Relaxed structures from a DFT study of the 30° Shockley partial in ZnS (F-43m)

They can include metastable forms and reference structures, such as a clean host or a free molecule. Learned potentials proposed many of the starting structures, and made any amorphous part.

A clean dipole's atoms and cell (144 S and 144 Zn atoms), relaxed in r2SCAN:
288
Lattice="20.3897 -18.6896 0.7764 19.3439 18.6896 -0.9586 0 0 7.6228" pbc="T T T"
Zn 27.328 9.752 -0.485
Zn 25.156 6.628 -0.371
S 11.883 8.932 -0.429
S 25.141 8.941 -0.382
S 16.35 5.831 -0.303
S 22.977 5.822 -0.3
Zn 18.55 6.597 -0.283
S 18.532 8.933 -0.305
Zn 14.095 9.694 -0.348
Zn 20.735 9.714 -0.314
S 14.12 12.05 -0.339
S 20.74 12.042 -0.284
Zn 16.342 12.81 -0.279
Zn 22.948 12.84 -0.33
S 20.851 2.709 -0.203
Zn 16.404 3.491 -0.234
Zn 23.025 3.499 -0.231
S 16.388 15.155 -0.196
S 22.968 15.159 -0.25
Zn 18.618 15.945 -0.187
S 25.392 -0.42 -0.066
Zn 20.978 0.38 -0.082
Zn 27.52 0.427 -0.094
S 12.234 -0.399 -0.029
S 23.353 -3.519 0.061
Zn 25.549 -2.762 0.096
Zn 12.301 -2.717 0.129
S 27.864 -6.623 0.205
S 30.093 -3.454 0.198
Zn 10.181 -5.858 0.325
Zn 30.07 -5.842 0.274
S 10.164 -3.572 0.31
S 7.982 -6.638 0.512
Zn 32.333 -2.774 0.506
Zn 5.839 -2.706 0.635
S 39.117 -0.404 0.731
S 32.535 -0.396 0.786
Zn 36.962 0.399 0.783
S 5.903 -0.406 0.853
Zn 3.78 0.391 0.863
S 4.032 2.728 1.143
Zn 32.866 3.607 1.133
S 32.861 5.901 1.205
Zn 30.617 0.625 1.331
Zn 6.306 3.42 1.252
S 6.333 5.794 1.317
S 30.651 2.869 1.387
Zn 8.556 6.542 1.442
Zn 28.439 6.682 1.396
S 28.441 8.979 1.408
S 10.861 2.68 1.535
S 13.014 5.823 1.541
S 26.273 5.844 1.53
Zn 10.773 9.704 1.466
Zn 24.034 9.726 1.531
Zn 13.05 3.469 1.613
Zn 26.289 3.532 1.596
S 19.671 5.824 1.627
Zn 15.218 6.588 1.595
Zn 21.861 6.606 1.606
S 15.212 8.935 1.563
S 21.839 8.931 1.588
Zn 17.422 9.702 1.6
S 17.438 12.042 1.625
S 24.03 12.04 1.565
Zn 19.652 12.825 1.628
S 17.543 2.723 1.684
S 24.139 2.703 1.681
Zn 19.729 3.493 1.694
S 19.689 15.159 1.71
Zn 21.911 15.962 1.67
S 8.997 -0.526 1.762
S 15.512 -0.385 1.825
S 22.097 -0.411 1.835
S 28.689 -0.395 1.837
Zn 17.683 0.391 1.814
Zn 24.265 0.378 1.825
Zn 20.022 -15.169 1.919
S 20.027 -3.504 1.945
Zn 11.063 0.336 1.878
S 17.798 -15.963 1.961
S 20.083 -12.835 2.006
Zn 22.304 -12.069 2.014
S 22.318 -9.726 2.04
Zn 17.91 -8.926 2.047
S 17.882 -6.601 2.031
S 24.526 -6.629 2.047
Zn 20.08 -5.837 2.012
S 13.427 -3.502 2.036
S 26.705 -3.512 2.019
Zn 15.597 -2.712 1.958
Zn 22.22 -2.745 1.955
Zn 15.725 -12.013 2.067
S 15.708 -9.699 2.101
Zn 24.535 -8.981 2.082
Zn 26.731 -5.872 2.099
Zn 13.463 -5.816 2.102
Zn 28.911 -2.767 2.069
S 28.96 -9.773 2.174
Zn 11.298 -8.937 2.221
S 11.288 -6.638 2.222
S 31.182 -6.613 2.195
Zn 9.076 -2.724 2.25
Zn 33.406 -5.878 2.34
Zn 6.886 -5.845 2.434
S 33.451 -3.514 2.412
S 6.885 -3.55 2.52
Zn 35.696 -2.761 2.491
S 35.837 -0.413 2.674
Zn 33.713 0.437 2.719
S 2.651 -0.394 2.761
Zn 0.5 0.399 2.831
Zn 7.232 0.294 2.905
S 33.878 2.742 3.022
Zn 31.765 6.681 3.125
S 7.428 2.664 3.172
Zn 29.516 3.635 3.306
S 29.56 5.919 3.289
Zn 27.328 9.752 3.326
Zn 9.672 3.377 3.403
S 9.671 5.767 3.363
Zn 11.871 6.564 3.434
Zn 25.156 6.628 3.44
S 11.883 8.932 3.383
S 25.141 8.941 3.429
S 14.214 2.724 3.538
S 27.406 2.733 3.505
S 16.35 5.831 3.509
S 22.977 5.822 3.511
Zn 18.55 6.597 3.529
S 18.532 8.933 3.506
Zn 14.095 9.694 3.463
Zn 20.735 9.714 3.497
S 14.12 12.05 3.472
S 20.74 12.042 3.528
Zn 16.342 12.81 3.533
Zn 22.948 12.84 3.481
S 20.851 2.709 3.608
Zn 16.404 3.491 3.578
Zn 23.025 3.499 3.581
S 16.388 15.155 3.615
S 22.968 15.159 3.562
Zn 18.618 15.945 3.625
S 18.801 -0.393 3.73
S 25.392 -0.42 3.745
Zn 14.383 0.387 3.718
Zn 20.978 0.38 3.729
Zn 27.52 0.427 3.718
S 21.093 -15.957 3.819
Zn 23.335 -15.188 3.825
Zn 18.903 -2.724 3.843
S 12.234 -0.399 3.783
Zn 16.752 -15.149 3.877
S 23.393 -12.843 3.918
Zn 19.004 -12.045 3.918
Zn 21.215 -8.951 3.944
S 21.196 -6.614 3.922
Zn 23.401 -5.863 3.944
Zn 16.768 -5.819 3.936
S 16.719 -3.495 3.868
S 23.353 -3.519 3.872
Zn 25.549 -2.762 3.907
Zn 12.301 -2.717 3.94
S 16.791 -12.826 3.962
Zn 25.628 -12.114 3.993
S 25.643 -9.753 3.994
S 19.006 -9.715 3.95
Zn 14.604 -8.914 4.014
S 14.578 -6.6 4.003
S 27.864 -6.623 4.017
S 30.093 -3.454 4.009
S 12.41 -9.707 4.115
Zn 27.856 -8.993 4.068
Zn 10.181 -5.858 4.136
Zn 30.07 -5.842 4.086
S 10.164 -3.572 4.122
S 7.982 -6.638 4.323
Zn 32.333 -2.774 4.317
Zn 5.839 -2.706 4.447
S 39.117 -0.404 4.542
S 32.535 -0.396 4.597
Zn 36.962 0.399 4.595
S 5.903 -0.406 4.664
Zn 3.78 0.391 4.674
Zn 32.866 3.607 4.945
S 4.032 2.728 4.954
S 32.861 5.901 5.016
Zn 30.617 0.625 5.142
Zn 6.306 3.42 5.064
S 6.333 5.794 5.129
S 30.651 2.869 5.199
Zn 28.439 6.682 5.207
S 28.441 8.979 5.219
S 10.861 2.68 5.347
S 26.273 5.844 5.341
Zn 8.556 6.542 5.254
Zn 10.773 9.704 5.278
Zn 24.034 9.726 5.343
Zn 13.05 3.469 5.425
Zn 26.289 3.532 5.408
S 13.014 5.823 5.353
S 19.671 5.824 5.438
Zn 15.218 6.588 5.406
Zn 21.861 6.606 5.417
S 15.212 8.935 5.374
S 21.839 8.931 5.399
Zn 17.422 9.702 5.411
S 17.438 12.042 5.437
S 24.03 12.04 5.376
Zn 19.652 12.825 5.44
S 17.543 2.723 5.496
S 24.139 2.703 5.492
Zn 19.729 3.493 5.506
S 19.689 15.159 5.521
Zn 21.911 15.962 5.481
S 8.997 -0.526 5.574
S 15.512 -0.385 5.636
S 22.097 -0.411 5.646
S 28.689 -0.395 5.648
Zn 17.683 0.391 5.625
Zn 24.265 0.378 5.637
Zn 20.022 -15.169 5.73
Zn 11.063 0.336 5.69
S 17.798 -15.963 5.773
S 20.083 -12.835 5.818
Zn 22.304 -12.069 5.825
S 17.882 -6.601 5.842
Zn 20.08 -5.837 5.824
S 13.427 -3.502 5.848
S 20.027 -3.504 5.757
S 26.705 -3.512 5.831
Zn 15.597 -2.712 5.77
Zn 22.22 -2.745 5.766
Zn 15.725 -12.013 5.878
S 15.708 -9.699 5.913
S 22.318 -9.726 5.851
Zn 24.535 -8.981 5.894
Zn 17.91 -8.926 5.859
S 24.526 -6.629 5.858
Zn 26.731 -5.872 5.911
Zn 13.463 -5.816 5.913
Zn 28.911 -2.767 5.881
S 28.96 -9.773 5.985
Zn 11.298 -8.937 6.032
S 11.288 -6.638 6.033
S 31.182 -6.613 6.007
Zn 9.076 -2.724 6.061
Zn 33.406 -5.878 6.152
Zn 6.886 -5.845 6.246
S 33.451 -3.514 6.224
S 6.885 -3.55 6.332
Zn 35.696 -2.761 6.302
S 35.837 -0.413 6.486
Zn 33.713 0.437 6.53
S 2.651 -0.394 6.572
Zn 0.5 0.399 6.643
Zn 7.232 0.294 6.717
S 33.878 2.742 6.833
Zn 31.765 6.681 6.936
S 7.428 2.664 6.984
Zn 29.516 3.635 7.117
S 29.56 5.919 7.101
Zn 9.672 3.377 7.214
S 9.671 5.767 7.175
Zn 11.871 6.564 7.246
S 14.214 2.724 7.35
S 27.406 2.733 7.316
S 18.801 -0.393 7.541
Zn 14.383 0.387 7.53
S 21.093 -15.957 7.63
Zn 23.335 -15.188 7.637
Zn 16.752 -15.149 7.688
S 23.393 -12.843 7.73
Zn 19.004 -12.045 7.729
S 21.196 -6.614 7.734
Zn 16.768 -5.819 7.748
S 16.719 -3.495 7.68
Zn 18.903 -2.724 7.655
S 16.791 -12.826 7.774
Zn 25.628 -12.114 7.805
S 25.643 -9.753 7.806
S 19.006 -9.715 7.761
Zn 21.215 -8.951 7.756
Zn 14.604 -8.914 7.826
S 14.578 -6.6 7.815
Zn 23.401 -5.863 7.756
S 12.41 -9.707 7.927
Zn 27.856 -8.993 7.88

A clean dipole's atoms and cell (144 S and 144 Zn atoms), relaxed in r2SCAN:
288
Lattice="20.4859 -18.6917 0.9476 19.2474 18.6917 -1.1335 0 0 7.6228" pbc="T T T"
Zn 12.668 9.673 -0.459
Zn 25.904 9.767 -0.527
S 12.692 12.033 -0.459
S 25.898 12.074 -0.489
S 21.556 5.833 -0.362
Zn 17.109 6.578 -0.361
Zn 23.734 6.639 -0.422
S 17.102 8.92 -0.397
S 23.716 8.957 -0.442
Zn 19.302 9.708 -0.393
S 19.316 12.043 -0.375
Zn 14.911 12.794 -0.388
Zn 21.521 12.844 -0.404
Zn 21.613 3.507 -0.276
S 21.553 15.174 -0.339
Zn 17.181 15.933 -0.302
S 24.026 -0.403 -0.073
Zn 19.609 0.387 -0.087
Zn 26.153 0.44 -0.103
Zn 12.994 0.328 -0.02
S 22.008 -3.502 0.093
Zn 17.56 -2.726 0.093
Zn 24.199 -2.742 0.116
S 15.392 -3.516 0.168
S 28.751 -3.448 0.221
Zn 28.738 -5.836 0.31
S 13.267 -6.652 0.356
Zn 11.036 -2.73 0.389
Zn 30.99 -2.782 0.541
Zn 8.857 -5.835 0.553
S 8.841 -3.541 0.638
S 35.442 -3.549 0.627
Zn 4.518 -2.707 0.742
S 4.583 -0.374 0.849
S 31.179 -0.403 0.808
S 37.771 -0.416 0.758
Zn 35.606 0.38 0.802
Zn 2.423 0.41 0.914
Zn 9.138 0.308 0.962
S 35.746 2.709 0.983
Zn 4.836 3.515 1.094
Zn 31.47 3.602 1.114
S 9.327 2.676 1.221
S 31.448 5.895 1.183
Zn 29.254 0.627 1.317
S 29.255 2.871 1.349
Zn 7.123 6.589 1.254
S 11.562 5.76 1.417
Zn 27.022 6.691 1.356
S 27.014 8.992 1.368
Zn 24.814 12.871 1.428
Zn 11.575 3.37 1.465
S 24.855 5.858 1.48
Zn 13.766 6.542 1.496
Zn 20.432 6.608 1.542
S 13.777 8.903 1.455
S 20.415 8.938 1.512
Zn 15.985 9.678 1.506
Zn 22.608 9.739 1.47
S 16.009 12.026 1.518
S 22.612 12.062 1.495
Zn 18.219 12.814 1.534
S 16.121 2.707 1.609
S 22.738 2.718 1.639
Zn 18.302 3.485 1.636
Zn 24.886 3.545 1.558
S 18.243 5.821 1.551
S 18.262 15.153 1.597
Zn 20.478 15.959 1.576
S 20.735 -0.4 1.833
S 27.326 -0.387 1.831
Zn 16.315 0.373 1.821
Zn 22.896 0.394 1.816
S 14.17 -0.412 1.889
S 23.084 -15.945 2.026
S 18.69 -3.506 2.006
S 25.359 -3.491 2.041
Zn 20.87 -2.731 1.987
Zn 18.709 -15.175 2.059
S 18.764 -12.844 2.128
S 25.375 -12.829 2.118
Zn 20.973 -12.054 2.101
S 20.988 -9.717 2.121
Zn 23.194 -8.946 2.127
S 16.557 -6.617 2.148
S 23.187 -6.601 2.092
Zn 18.744 -5.833 2.09
Zn 25.391 -5.847 2.13
Zn 27.566 -2.756 2.089
Zn 14.261 -2.728 2.07
Zn 14.413 -12.04 2.212
S 14.393 -9.733 2.249
S 27.623 -9.738 2.194
Zn 16.586 -8.936 2.166
S 29.85 -6.614 2.233
Zn 29.838 -8.989 2.285
Zn 12.16 -5.867 2.269
S 12.126 -3.581 2.259
Zn 9.972 -8.93 2.392
S 9.955 -6.631 2.442
Zn 32.075 -5.89 2.389
S 32.112 -3.525 2.449
Zn 34.354 -2.777 2.535
S 5.581 -3.506 2.635
Zn 7.796 -2.693 2.564
S 7.835 -0.387 2.748
S 34.482 -0.427 2.697
Zn 32.354 0.425 2.737
Zn 38.88 0.391 2.672
S 1.316 -0.393 2.811
Zn 5.706 0.407 2.76
Zn 34.698 3.522 2.898
S 5.931 2.747 3.001
S 32.483 2.733 3.003
Zn 8.203 3.435 3.112
Zn 30.351 6.681 3.104
S 8.221 5.808 3.168
Zn 28.118 3.641 3.267
S 28.144 5.925 3.25
Zn 10.447 6.541 3.305
S 10.456 8.916 3.256
Zn 25.904 9.767 3.284
S 25.898 12.074 3.323
S 12.766 2.668 3.413
S 14.911 5.802 3.414
S 21.556 5.833 3.45
Zn 23.734 6.639 3.389
S 17.102 8.92 3.414
S 23.716 8.957 3.37
Zn 12.668 9.673 3.353
Zn 19.302 9.708 3.418
S 12.692 12.033 3.352
S 19.316 12.043 3.436
Zn 14.911 12.794 3.423
Zn 21.521 12.844 3.408
S 26.009 2.745 3.469
Zn 14.954 3.452 3.494
Zn 21.613 3.507 3.536
Zn 17.109 6.578 3.45
S 21.553 15.174 3.473
Zn 17.181 15.933 3.51
S 19.443 2.715 3.555
S 10.934 -0.539 3.7
S 17.448 -0.4 3.742
S 24.026 -0.403 3.739
Zn 19.609 0.387 3.724
Zn 26.153 0.44 3.708
Zn 12.994 0.328 3.791
Zn 21.999 -15.169 3.935
S 22.008 -3.502 3.904
Zn 17.56 -2.726 3.904
Zn 24.199 -2.742 3.928
S 19.78 -15.965 3.958
S 22.063 -12.83 4.004
Zn 17.684 -12.052 4.041
Zn 24.282 -12.059 4.023
S 24.304 -9.71 4.037
Zn 19.883 -8.942 4.027
S 19.864 -6.61 3.998
S 26.526 -6.596 4.047
Zn 22.059 -5.84 3.991
S 15.392 -3.516 3.98
S 28.751 -3.448 4.033
S 15.48 -12.851 4.107
S 17.684 -9.727 4.067
Zn 26.52 -8.959 4.091
Zn 15.441 -5.831 4.056
Zn 28.738 -5.836 4.121
Zn 13.289 -8.953 4.164
S 13.267 -6.652 4.168
Zn 11.036 -2.73 4.201
S 11.081 -9.711 4.284
Zn 8.857 -5.835 4.365
S 8.841 -3.541 4.45
S 35.442 -3.549 4.438
Zn 30.99 -2.782 4.352
Zn 4.518 -2.707 4.553
S 31.179 -0.403 4.62
S 37.771 -0.416 4.569
Zn 35.606 0.38 4.614
S 4.583 -0.374 4.66
Zn 2.423 0.41 4.725
Zn 9.137 0.308 4.773
S 35.746 2.709 4.794
Zn 4.836 3.515 4.906
Zn 31.47 3.602 4.925
S 9.327 2.676 5.033
S 31.448 5.895 4.994
Zn 29.254 0.627 5.129
Zn 7.123 6.589 5.066
S 29.255 2.871 5.16
S 11.562 5.76 5.228
Zn 27.022 6.691 5.167
S 27.014 8.992 5.179
Zn 24.814 12.871 5.24
Zn 11.575 3.37 5.277
S 24.855 5.858 5.292
Zn 13.766 6.541 5.308
S 13.777 8.903 5.266
S 20.415 8.938 5.323
Zn 15.985 9.678 5.317
Zn 22.608 9.739 5.281
S 16.009 12.026 5.329
S 22.612 12.062 5.306
Zn 18.219 12.814 5.345
S 16.121 2.707 5.421
Zn 18.302 3.485 5.447
Zn 24.886 3.544 5.369
S 18.243 5.821 5.363
Zn 20.432 6.608 5.353
S 18.262 15.153 5.409
Zn 20.478 15.959 5.388
S 22.738 2.718 5.45
S 20.735 -0.4 5.644
S 27.326 -0.387 5.643
Zn 16.315 0.374 5.633
Zn 22.896 0.394 5.628
S 14.17 -0.412 5.701
S 23.084 -15.945 5.837
S 18.69 -3.506 5.817
Zn 20.87 -2.731 5.798
Zn 18.709 -15.175 5.87
S 18.764 -12.844 5.939
S 25.375 -12.829 5.93
Zn 20.973 -12.054 5.913
S 20.988 -9.717 5.932
Zn 23.194 -8.946 5.939
S 23.187 -6.601 5.903
Zn 18.744 -5.833 5.902
Zn 25.391 -5.847 5.942
S 25.358 -3.491 5.852
Zn 27.566 -2.756 5.901
Zn 14.261 -2.728 5.882
Zn 14.413 -12.04 6.023
S 27.623 -9.738 6.006
Zn 16.586 -8.936 5.978
S 16.557 -6.617 5.959
S 29.85 -6.614 6.044
S 14.393 -9.733 6.061
Zn 29.838 -8.989 6.096
Zn 12.16 -5.867 6.081
S 12.126 -3.582 6.07
Zn 9.972 -8.93 6.203
Zn 32.075 -5.89 6.201
S 9.955 -6.631 6.253
S 32.112 -3.525 6.26
Zn 34.354 -2.777 6.346
S 5.581 -3.506 6.446
Zn 7.796 -2.693 6.376
S 34.482 -0.427 6.508
Zn 32.354 0.425 6.548
Zn 38.88 0.391 6.483
S 1.316 -0.393 6.623
S 7.836 -0.387 6.559
Zn 5.706 0.407 6.571
Zn 34.698 3.522 6.71
S 5.931 2.747 6.812
S 32.483 2.733 6.814
Zn 8.203 3.435 6.923
Zn 30.351 6.681 6.915
S 8.221 5.808 6.979
Zn 28.118 3.641 7.078
S 28.144 5.925 7.061
Zn 10.447 6.541 7.117
S 10.456 8.916 7.067
S 12.766 2.668 7.225
S 14.911 5.802 7.225
S 26.009 2.745 7.28
Zn 14.954 3.452 7.305
S 19.443 2.715 7.367
S 10.934 -0.539 7.511
S 17.448 -0.4 7.553
Zn 21.999 -15.169 7.747
S 19.78 -15.965 7.769
S 22.063 -12.83 7.815
Zn 24.281 -12.059 7.835
S 24.304 -9.71 7.848
Zn 19.883 -8.942 7.839
S 19.864 -6.61 7.81
Zn 22.059 -5.84 7.802
S 15.48 -12.851 7.918
Zn 17.684 -12.052 7.852
S 17.684 -9.727 7.878
Zn 26.52 -8.959 7.903
S 26.526 -6.596 7.859
Zn 15.441 -5.831 7.868
Zn 13.289 -8.953 7.976
S 11.081 -9.711 8.095

A clean dipole's atoms and cell (142 S and 142 Zn atoms, net moment 2 μB), relaxed in r2SCAN:
284
Lattice="20.3251 -18.6161 0.9819 19.177 18.6161 -1.1592 0 0 7.6228" pbc="T T T"
S 23.59 8.913 -0.453
Zn 12.612 9.701 -0.478
Zn 25.786 9.672 -0.539
S 12.633 12.027 -0.485
S 25.806 12.019 -0.5
S 21.412 5.802 -0.367
Zn 16.992 6.538 -0.37
Zn 23.614 6.574 -0.428
S 16.993 8.871 -0.412
Zn 19.192 9.661 -0.407
S 19.218 11.994 -0.395
Zn 14.835 12.799 -0.411
Zn 21.408 12.773 -0.421
S 21.482 15.107 -0.36
Zn 21.493 3.47 -0.273
Zn 17.101 15.899 -0.327
S 23.896 -0.371 -0.058
Zn 19.48 0.376 -0.094
Zn 26.15 0.388 -0.061
Zn 17.463 -2.736 0.106
Zn 24.1 -2.684 0.117
Zn 12.314 0.124 0.062
S 15.261 -3.493 0.198
S 28.578 -3.378 0.218
Zn 15.355 -5.824 0.282
Zn 28.569 -5.701 0.312
S 13.158 -6.588 0.431
Zn 30.791 -2.567 0.543
Zn 10.902 -2.201 0.453
Zn 8.814 -5.808 0.569
S 8.883 -3.456 0.64
S 35.227 -3.493 0.634
Zn 9.595 0.165 0.714
Zn 4.491 -2.741 0.753
S 37.584 -0.386 0.758
S 30.915 -0.294 0.808
Zn 35.363 0.394 0.793
S 4.691 -0.409 0.872
Zn 2.481 0.396 0.915
S 35.558 2.724 0.984
S 9.346 2.541 1.124
Zn 4.843 3.497 1.064
Zn 31.187 3.478 1.126
S 31.253 5.835 1.188
Zn 7.103 6.599 1.207
S 29.06 2.689 1.334
Zn 26.897 6.551 1.341
Zn 11.493 3.432 1.399
S 11.507 5.748 1.393
S 13.706 8.885 1.434
S 26.873 8.899 1.356
Zn 24.694 12.767 1.408
S 18.109 5.787 1.542
S 24.697 5.814 1.475
Zn 13.708 6.558 1.475
Zn 20.316 6.564 1.534
S 20.293 8.896 1.498
Zn 15.907 9.674 1.489
Zn 22.49 9.669 1.455
S 15.933 12.002 1.496
S 22.506 12.005 1.476
Zn 18.129 12.783 1.515
S 15.966 2.676 1.604
S 22.574 2.704 1.641
Zn 18.182 3.463 1.633
Zn 24.78 3.472 1.563
S 18.204 15.113 1.573
Zn 20.396 15.896 1.557
S 13.935 -0.443 1.802
S 20.565 -0.389 1.837
Zn 16.161 0.364 1.78
Zn 22.792 0.382 1.834
S 27.245 -0.274 1.86
S 22.969 -15.895 2.041
S 18.558 -3.485 2.021
S 25.229 -3.437 2.037
Zn 20.769 -2.709 1.991
Zn 18.565 -15.121 2.082
S 25.226 -12.795 2.125
Zn 20.831 -12.009 2.119
S 20.859 -9.677 2.139
Zn 23.06 -8.89 2.135
S 23.055 -6.562 2.098
Zn 18.639 -5.816 2.114
Zn 25.266 -5.759 2.13
Zn 14.2 -2.744 2.127
Zn 27.451 -2.543 2.085
S 18.639 -12.787 2.155
S 27.453 -9.69 2.193
Zn 16.46 -8.921 2.2
S 16.436 -6.584 2.189
S 29.658 -6.553 2.237
Zn 14.256 -12.015 2.251
S 14.261 -9.668 2.303
Zn 29.65 -8.883 2.293
Zn 12.043 -5.805 2.304
S 11.974 -3.416 2.266
Zn 9.882 -8.951 2.413
Zn 31.859 -5.766 2.398
S 9.874 -6.605 2.462
S 31.9 -3.446 2.453
Zn 7.755 -2.739 2.536
Zn 34.108 -2.696 2.542
S 5.582 -3.511 2.644
S 8.125 -0.42 2.626
S 34.263 -0.374 2.689
Zn 5.846 0.376 2.734
Zn 32.007 0.387 2.728
Zn 38.681 0.391 2.675
S 1.393 -0.389 2.816
Zn 34.455 3.495 2.901
S 5.979 2.696 2.96
S 32.294 2.728 3.014
Zn 8.197 3.449 2.981
S 8.21 5.77 3.109
Zn 30.165 6.584 3.105
Zn 28.049 3.438 3.249
S 27.986 5.807 3.239
S 10.416 8.894 3.232
Zn 10.407 6.562 3.284
Zn 25.769 9.634 3.272
Zn 12.613 9.695 3.334
S 12.633 12.023 3.327
S 25.754 11.973 3.311
S 12.634 2.635 3.397
S 14.806 5.785 3.403
S 21.403 5.794 3.444
Zn 17.019 6.565 3.443
Zn 23.605 6.56 3.383
S 17.003 8.892 3.4
S 23.572 8.896 3.358
Zn 19.203 9.673 3.405
S 19.228 12.004 3.417
Zn 14.834 12.797 3.401
Zn 21.42 12.782 3.39
S 25.84 2.722 3.472
Zn 14.865 3.477 3.485
Zn 21.486 3.462 3.539
S 21.496 15.116 3.451
Zn 17.099 15.898 3.485
S 19.274 2.69 3.554
S 17.212 -0.399 3.744
Zn 19.445 0.371 3.728
S 23.902 -0.371 3.751
Zn 26.155 0.39 3.752
Zn 13.322 0.497 3.754
S 21.878 -3.471 3.906
Zn 17.468 -2.716 3.92
Zn 24.1 -2.685 3.927
S 19.668 -15.895 3.982
Zn 21.86 -15.114 3.953
S 21.93 -12.785 4.022
Zn 24.126 -12 4.031
S 24.159 -9.672 4.045
Zn 19.758 -8.91 4.047
S 19.742 -6.579 4.017
S 26.37 -6.55 4.049
Zn 21.949 -5.797 3.998
S 15.271 -3.502 4.023
S 28.578 -3.378 4.03
S 15.353 -12.779 4.142
Zn 17.541 -12.018 4.069
S 17.56 -9.681 4.099
Zn 26.362 -8.879 4.094
Zn 15.336 -5.839 4.098
Zn 28.568 -5.7 4.123
Zn 13.155 -8.893 4.21
S 13.117 -6.532 4.238
S 10.977 -9.686 4.311
Zn 10.981 -3.27 4.269
Zn 8.751 -5.913 4.382
S 35.225 -3.495 4.445
Zn 30.79 -2.566 4.354
S 8.759 -3.56 4.451
Zn 4.504 -2.716 4.561
S 37.578 -0.388 4.572
S 30.916 -0.293 4.619
Zn 35.359 0.394 4.606
Zn 8.616 0.505 4.627
S 4.746 -0.387 4.663
Zn 2.517 0.392 4.716
S 35.557 2.724 4.798
S 9.292 2.653 4.936
Zn 4.855 3.494 4.871
Zn 31.188 3.478 4.936
S 31.254 5.835 4.997
Zn 7.112 6.578 5.023
S 29.061 2.69 5.144
S 11.497 5.719 5.211
Zn 26.896 6.551 5.155
S 26.872 8.899 5.171
Zn 24.689 12.757 5.233
Zn 11.54 3.385 5.306
S 24.696 5.814 5.286
Zn 13.695 6.549 5.305
Zn 20.313 6.56 5.349
S 13.702 8.879 5.25
S 20.291 8.892 5.311
Zn 15.904 9.671 5.303
Zn 22.487 9.664 5.27
S 15.933 12 5.308
S 22.501 12 5.292
Zn 18.129 12.783 5.325
S 15.951 2.665 5.415
Zn 18.173 3.453 5.449
Zn 24.781 3.473 5.375
S 18.106 5.779 5.357
S 18.205 15.113 5.384
Zn 20.398 15.898 5.364
S 22.575 2.704 5.452
S 20.575 -0.392 5.636
Zn 22.798 0.383 5.641
S 27.246 -0.274 5.673
Zn 16.098 0.35 5.661
S 22.979 -15.897 5.849
S 18.561 -3.488 5.828
S 25.228 -3.436 5.849
Zn 20.771 -2.712 5.802
S 13.816 -0.418 5.761
Zn 18.562 -15.12 5.895
S 25.23 -12.799 5.933
Zn 20.829 -12.008 5.932
Zn 23.058 -8.889 5.948
S 23.054 -6.561 5.911
Zn 18.641 -5.819 5.919
Zn 25.264 -5.756 5.942
Zn 14.175 -2.733 5.9
Zn 27.45 -2.542 5.897
S 18.638 -12.786 5.968
S 20.857 -9.676 5.953
S 27.456 -9.704 6.005
Zn 16.461 -8.925 6.011
S 16.438 -6.588 5.996
S 29.657 -6.553 6.048
Zn 14.256 -12.015 6.055
S 14.26 -9.667 6.098
Zn 29.648 -8.883 6.102
Zn 9.881 -8.953 6.23
Zn 12.045 -5.817 6.198
Zn 31.858 -5.766 6.208
S 9.872 -6.608 6.278
S 11.986 -3.434 6.26
S 31.899 -3.446 6.264
Zn 7.739 -2.757 6.401
Zn 34.107 -2.696 6.354
S 5.569 -3.522 6.456
S 34.261 -0.374 6.502
Zn 32.006 0.388 6.541
Zn 38.688 0.39 6.48
S 1.404 -0.387 6.615
S 8.013 -0.437 6.576
Zn 5.788 0.388 6.622
Zn 34.453 3.499 6.713
S 5.965 2.705 6.783
S 32.293 2.729 6.826
Zn 8.191 3.43 6.884
S 8.208 5.761 6.941
Zn 30.164 6.576 6.916
S 10.414 8.899 7.041
Zn 28.049 3.433 7.061
S 27.985 5.802 7.05
Zn 10.402 6.569 7.091
S 12.591 2.493 7.222
S 14.785 5.72 7.213
S 25.839 2.72 7.284
Zn 14.8 3.376 7.306
S 19.282 2.694 7.364
S 17.263 -0.413 7.532
S 21.877 -3.471 7.719
S 19.671 -15.896 7.791
Zn 21.863 -15.116 7.759
S 21.932 -12.787 7.831
Zn 24.128 -12.003 7.839
S 19.738 -6.576 7.83
Zn 21.945 -5.796 7.811
Zn 17.539 -12.017 7.881
S 17.558 -9.68 7.912
S 24.16 -9.674 7.855
Zn 19.756 -8.908 7.86
Zn 26.363 -8.878 7.9
S 26.37 -6.55 7.858
S 15.349 -12.773 7.954
Zn 13.168 -8.936 8.023
S 10.979 -9.696 8.122

The stacking fault alone (6 S and 6 Zn atoms), relaxed in r2SCAN:
12
Lattice="3.3008 0 1.9057 -1.1003 18.6903 -1.9057 0 0 3.8114" pbc="T T T"
Zn 1.65 6.621 0.953
S 1.65 8.956 0.953
Zn -0.55 12.845 0.953
S -0.55 15.179 0.953
Zn 1.65 15.962 0.953
S 1.65 18.3 0.953
Zn 0.55 0.393 2.859
S 0.55 2.731 2.859
Zn 2.75 3.51 2.859
S 2.75 5.844 2.859
Zn 0.55 9.733 2.859
S 0.55 12.068 2.859
